Relaxed structures: Cmc21 Cs2S3(110) on F-43m GaAs(111)A

2 cells of Cs2S3(110) on 8 of GaAs(111)A, with [001] along [10-1]; the film is strained by +3.5% and +0.1% in the plane and −1.1% along its normal. The learned potential PET-MAD placed the film on the substrate, for up to three pairs of terminations. DFT then relaxed up to 6 Å on each side of the interface, with the rest of the substrate held and the rest of the film rigid, and the same atoms of each slab alone.

The interface (56 As, 24 Cs, 56 Ga and 36 S atoms), relaxed in r2SCAN+rVV10:
172
Lattice="7.9899 0 0 0 13.8389 0 0 0 56" pbc="T T F"
Ga 7.988 0.003 7.474
Ga 3.993 6.923 7.474
As 3.997 2.301 8.339
As 0.002 9.221 8.339
As 7.989 2.205 8.764
As 2.09 5.814 8.759
As 5.909 5.815 8.753
As 3.994 9.125 8.764
As 1.914 12.734 8.753
As 6.084 12.733 8.759
Ga 3.997 0.145 9.421
Ga 2.13 3.381 9.416
Ga 5.86 3.386 9.421
Ga 0.002 7.064 9.421
Ga 1.865 10.306 9.421
Ga 6.125 10.3 9.416
Ga 0.009 -0.001 9.982
Ga 4.004 6.918 9.982
As 1.994 3.462 11.946
As 5.996 3.461 11.949
As 0.001 6.913 11.948
As 2.001 10.381 11.949
As 5.989 10.381 11.946
As 3.996 13.832 11.948
As -0.001 -0.001 12.285
As 3.994 6.918 12.285
Ga 1.998 1.153 12.838
Ga 5.992 1.153 12.838
Ga 0 4.613 12.838
Ga 3.995 4.613 12.838
Ga 1.998 8.073 12.838
Ga 5.992 8.073 12.838
Ga 0 11.532 12.838
Ga 3.995 11.532 12.838
As 1.998 1.153 15.284
As 5.992 1.153 15.284
As 0 4.613 15.284
As 3.995 4.613 15.284
As 1.998 8.073 15.284
As 5.992 8.073 15.284
As 0 11.532 15.284
As 3.995 11.532 15.284
Ga 0 2.307 16.1
Ga 3.995 2.307 16.1
Ga 1.998 5.766 16.1
Ga 5.992 5.766 16.1
Ga 0 9.226 16.1
Ga 3.995 9.226 16.1
Ga 1.998 12.686 16.1
Ga 5.992 12.686 16.1
As 0 2.307 18.546
As 3.995 2.307 18.546
As 1.998 5.766 18.546
As 5.992 5.766 18.546
As 0 9.226 18.546
As 3.995 9.226 18.546
As 1.998 12.686 18.546
As 5.992 12.686 18.546
Ga 0 0 19.361
Ga 3.995 0 19.361
Ga 1.998 3.46 19.361
Ga 5.992 3.46 19.361
Ga 0 6.919 19.361
Ga 3.995 6.919 19.361
Ga 1.998 10.379 19.361
Ga 5.992 10.379 19.361
As 0 0 21.808
As 3.995 0 21.808
As 1.998 3.46 21.808
As 5.992 3.46 21.808
As 0 6.919 21.808
As 3.995 6.919 21.808
As 1.998 10.379 21.808
As 5.992 10.379 21.808
Ga 1.998 1.153 22.623
Ga 5.992 1.153 22.623
Ga 0 4.613 22.623
Ga 3.995 4.613 22.623
Ga 1.998 8.073 22.623
Ga 5.992 8.073 22.623
Ga 0 11.532 22.623
Ga 3.995 11.532 22.623
As 1.974 1.153 25.063
As 6.005 1.16 25.067
As 3.971 4.628 25.063
As 7.962 4.602 25.081
As 1.999 8.07 25.064
As 5.989 8.078 25.072
As 0.008 11.527 25.061
As 3.998 11.536 25.078
Ga 3.982 2.312 25.832
Ga 1.963 5.766 25.905
Ga 5.961 5.775 25.915
Ga 0.008 9.223 25.886
Ga 3.989 9.224 25.918
Ga 1.986 12.688 25.916
Ga 6.019 12.691 25.902
Ga -0.001 2.303 25.976
Ga 4.031 13.649 28.248
As 4.013 2.297 28.323
As 2.178 5.895 28.34
Ga 6.172 3.513 28.44
As 5.725 5.868 28.422
As 4.001 8.988 28.38
As 0.014 9.241 28.388
Ga 5.86 10.465 28.432
As 6.285 12.824 28.415
As 1.764 12.855 28.364
As 0.024 2.022 28.451
Ga 7.953 6.765 28.503
Ga 2.158 10.511 28.842
Ga 1.867 3.55 28.851
S 2.455 3.363 31.199
S 2.504 10.283 31.216
Cs 3.668 6.85 31.285
Cs 3.506 13.815 31.525
S 1.23 4.619 32.374
S 1.219 11.491 32.381
Cs 5.773 3.444 32.544
Cs 5.813 10.342 32.541
S 6.499 6.896 33.272
S 6.437 13.828 33.294
S 2.393 5.062 34.025
S 2.32 11.961 34.066
Cs 1.389 1.69 34.229
Cs 1.483 8.531 34.169
S 5.199 0.742 34.796
S 5.244 7.659 34.755
S 6.273 2.212 35.83
S 6.321 9.106 35.818
Cs 7.596 5.577 36.236
Cs 7.596 12.496 36.236
Cs 3.612 4.261 37.115
Cs 3.612 11.18 37.115
S 2.349 0.798 37.407
S 2.349 7.717 37.407
S 1.175 2.163 38.476
S 1.175 9.082 38.476
Cs 5.426 1.19 39.137
Cs 5.426 8.11 39.137
S 6.358 4.596 39.457
S 6.358 11.515 39.457
S 2.314 2.802 40.1
S 2.314 9.721 40.1
Cs 1.42 6.237 40.413
Cs 1.42 13.156 40.413
S 5.177 5.271 41.042
S 5.177 12.19 41.042
S 6.31 6.633 42.142
S 6.31 13.552 42.142
Cs 7.596 3.211 42.449
Cs 7.596 10.131 42.449
Cs 3.612 1.895 43.328
Cs 3.612 8.815 43.328
S 2.349 5.352 43.62
S 2.349 12.271 43.62
S 1.169 6.709 44.695
S 1.169 13.628 44.695
Cs 5.448 5.862 45.426
Cs 5.448 12.781 45.426
S 6.384 2.403 45.587
S 6.384 9.322 45.587
S 2.288 0.447 46.333
S 2.288 7.366 46.333
Cs 1.607 3.908 46.681
Cs 1.607 10.828 46.681
S 5.309 3.024 47.265
S 5.309 9.944 47.265
Cs 7.415 0.73 48.496
S 6.542 4.171 48.47
Cs 7.415 7.65 48.496
S 6.542 11.09 48.47

The strained slab of Cmc21 Cs2S3(110) alone (24 Cs and 36 S atoms), relaxed in r2SCAN+rVV10:
60
Lattice="7.9899 0 0 0 13.8389 0 0 0 30.72" pbc="T T F"
S 2.512 3.295 6.694
Cs 3.401 6.747 6.686
S 2.509 10.215 6.694
Cs 3.4 13.666 6.688
S 1.283 4.467 7.884
S 1.281 11.387 7.885
Cs 5.599 3.562 8.432
Cs 5.595 10.482 8.432
S 6.278 0.097 8.802
S 6.278 7.017 8.802
S 2.367 5.072 9.562
S 2.366 11.991 9.563
Cs 1.432 1.627 9.728
Cs 1.432 8.546 9.728
S 5.14 0.778 10.417
S 5.14 7.697 10.417
S 6.32 2.138 11.487
S 6.32 9.057 11.487
Cs 7.562 5.608 11.818
Cs 7.562 12.527 11.818
Cs 3.578 4.292 12.698
Cs 3.578 11.211 12.698
S 2.315 0.829 12.99
S 2.315 7.749 12.99
S 1.141 2.194 14.058
S 1.141 9.113 14.058
Cs 5.391 1.221 14.719
Cs 5.391 8.141 14.719
S 6.324 4.627 15.039
S 6.324 11.546 15.039
S 2.279 2.833 15.682
S 2.279 9.752 15.682
Cs 1.386 6.268 15.996
Cs 1.386 13.188 15.996
S 5.143 5.302 16.624
S 5.143 12.221 16.624
S 6.276 6.664 17.725
S 6.276 13.583 17.725
Cs 7.562 3.242 18.031
Cs 7.562 10.162 18.031
Cs 3.578 1.926 18.91
Cs 3.578 8.846 18.91
S 2.315 5.383 19.203
S 2.315 12.302 19.203
S 1.135 6.74 20.277
S 1.135 13.659 20.277
Cs 5.414 5.893 21.008
Cs 5.414 12.812 21.008
S 6.35 2.434 21.17
S 6.35 9.353 21.17
S 2.254 0.478 21.915
S 2.254 7.397 21.915
Cs 1.573 3.939 22.263
Cs 1.573 10.859 22.263
S 5.275 3.055 22.847
S 5.275 9.975 22.847
Cs 7.381 0.761 24.078
S 6.508 4.202 24.052
Cs 7.381 7.681 24.078
S 6.508 11.121 24.052

The interface (56 As, 24 Cs, 56 Ga and 36 S atoms), relaxed in r2SCAN+rVV10:
172
Lattice="7.9899 0 0 0 13.8389 0 0 0 56" pbc="T T F"
As 4.051 2.331 7.463
As 7.944 2.33 7.465
As 5.997 5.704 7.46
As 3.949 9.249 7.465
As 0.056 9.25 7.463
As 2.002 12.624 7.46
Ga 5.997 3.459 8.54
Ga 2.002 10.379 8.54
Ga 0.418 0.232 8.562
Ga 3.59 0.231 8.559
Ga 2.004 2.982 8.559
Ga 4.413 7.151 8.562
Ga 7.585 7.151 8.559
Ga 5.999 9.901 8.559
As 2 3.481 10.968
As 5.994 3.458 10.994
As 0.018 6.909 10.972
As 3.98 6.908 10.971
As 1.999 10.378 10.994
As 5.995 10.4 10.968
As 4.013 13.829 10.972
As 7.974 13.827 10.971
Ga 1.998 1.155 11.796
Ga 5.993 1.17 11.792
Ga 4.011 4.605 11.793
Ga 7.975 4.605 11.792
Ga 1.998 8.089 11.792
Ga 5.993 8.075 11.796
Ga 0.016 11.524 11.793
Ga 3.98 11.525 11.792
As 1.998 1.153 14.25
As 5.992 1.153 14.25
As 0 4.613 14.25
As 3.995 4.613 14.25
As 1.998 8.073 14.25
As 5.992 8.073 14.25
As 0 11.532 14.25
As 3.995 11.532 14.25
Ga 0 2.307 15.065
Ga 3.995 2.307 15.065
Ga 1.998 5.766 15.065
Ga 5.992 5.766 15.065
Ga 0 9.226 15.065
Ga 3.995 9.226 15.065
Ga 1.998 12.686 15.065
Ga 5.992 12.686 15.065
As 0 2.307 17.512
As 3.995 2.307 17.512
As 1.998 5.766 17.512
As 5.992 5.766 17.512
As 0 9.226 17.512
As 3.995 9.226 17.512
As 1.998 12.686 17.512
As 5.992 12.686 17.512
Ga 0 0 18.327
Ga 3.995 0 18.327
Ga 1.998 3.46 18.327
Ga 5.992 3.46 18.327
Ga 0 6.919 18.327
Ga 3.995 6.919 18.327
Ga 1.998 10.379 18.327
Ga 5.992 10.379 18.327
As 0 0 20.773
As 3.995 0 20.773
As 1.998 3.46 20.773
As 5.992 3.46 20.773
As 0 6.919 20.773
As 3.995 6.919 20.773
As 1.998 10.379 20.773
As 5.992 10.379 20.773
Ga 1.998 1.153 21.589
Ga 5.992 1.153 21.589
Ga 0 4.613 21.589
Ga 3.995 4.613 21.589
Ga 1.998 8.073 21.589
Ga 5.992 8.073 21.589
Ga 0 11.532 21.589
Ga 3.995 11.532 21.589
As 1.998 1.153 24.035
As 5.992 1.153 24.035
As 0 4.613 24.035
As 3.995 4.613 24.035
As 1.998 8.073 24.035
As 5.992 8.073 24.035
As 0 11.532 24.035
As 3.995 11.532 24.035
Ga 6.001 5.777 24.593
Ga 5.986 12.682 24.743
Ga 3.998 2.305 24.858
Ga 7.969 2.312 24.908
Ga 2.003 5.784 24.881
Ga 0.008 9.218 24.914
Ga 3.993 9.205 24.951
Ga 2.001 12.692 24.965
As 6.036 5.814 26.913
As 6.026 12.642 27.141
As 4.011 2.308 27.375
As 2.038 5.8 27.39
As 0.195 9.248 27.417
As 7.758 2.308 27.474
As 3.882 9.167 27.501
As 1.991 12.62 27.474
Ga 1.888 3.417 27.635
Ga 6.013 10.249 27.559
Ga 7.87 6.878 28.014
Ga 4.069 13.766 28.054
Ga 5.778 3.82 28.213
Ga 4.222 6.78 28.177
Ga 7.925 13.75 28.259
Ga 2.069 10.441 28.965
As 5.177 5.433 30.153
S 7.264 6.376 30.206
S 4.93 13.642 30.367
As 7.118 13.216 30.513
Cs 7.723 3.027 31.219
Cs 7.16 9.688 31.217
S 4.478 1.828 31.251
Cs 1.918 0.07 32.799
Cs 1.555 7.083 32.893
S 4.639 8.438 32.915
S 5.239 1.623 33.117
S 2.078 3.607 33.505
S 1.865 10.618 33.472
Cs 5.302 11.819 34.004
Cs 5.258 5.276 34.086
S 6.296 8.51 34.175
S 0.956 4.44 35.057
S 0.892 11.492 35.083
S 2.213 5.802 36.011
S 2.262 12.791 35.991
Cs 3.452 2.314 36.271
Cs 3.452 9.234 36.271
Cs 7.457 0.998 37.15
Cs 7.457 7.918 37.15
S 6.194 4.455 37.443
S 6.194 11.374 37.443
S 5.021 5.82 38.511
S 5.021 12.739 38.511
Cs 1.281 4.847 39.172
Cs 1.281 11.767 39.172
S 2.214 1.333 39.492
S 2.214 8.253 39.492
S 6.159 6.459 40.135
S 6.159 13.378 40.135
Cs 5.266 2.974 40.449
Cs 5.266 9.894 40.449
S 1.033 2.008 41.077
S 1.033 8.928 41.077
S 2.166 3.37 42.177
S 2.166 10.29 42.177
Cs 3.452 6.868 42.484
Cs 3.452 13.787 42.484
Cs 7.457 5.552 43.363
Cs 7.457 12.471 43.363
S 6.194 2.089 43.655
S 6.194 9.008 43.655
S 5.015 3.446 44.73
S 5.015 10.366 44.73
Cs 1.304 2.599 45.461
Cs 1.304 9.518 45.461
S 2.239 6.06 45.623
S 2.239 12.979 45.623
S 6.134 4.104 46.368
S 6.134 11.023 46.368
Cs 5.452 0.646 46.716
Cs 5.452 7.565 46.716
S 1.165 6.681 47.3
S 1.165 13.601 47.3
S 2.398 0.908 48.505
Cs 3.271 4.387 48.531
S 2.398 7.827 48.505
Cs 3.271 11.306 48.531
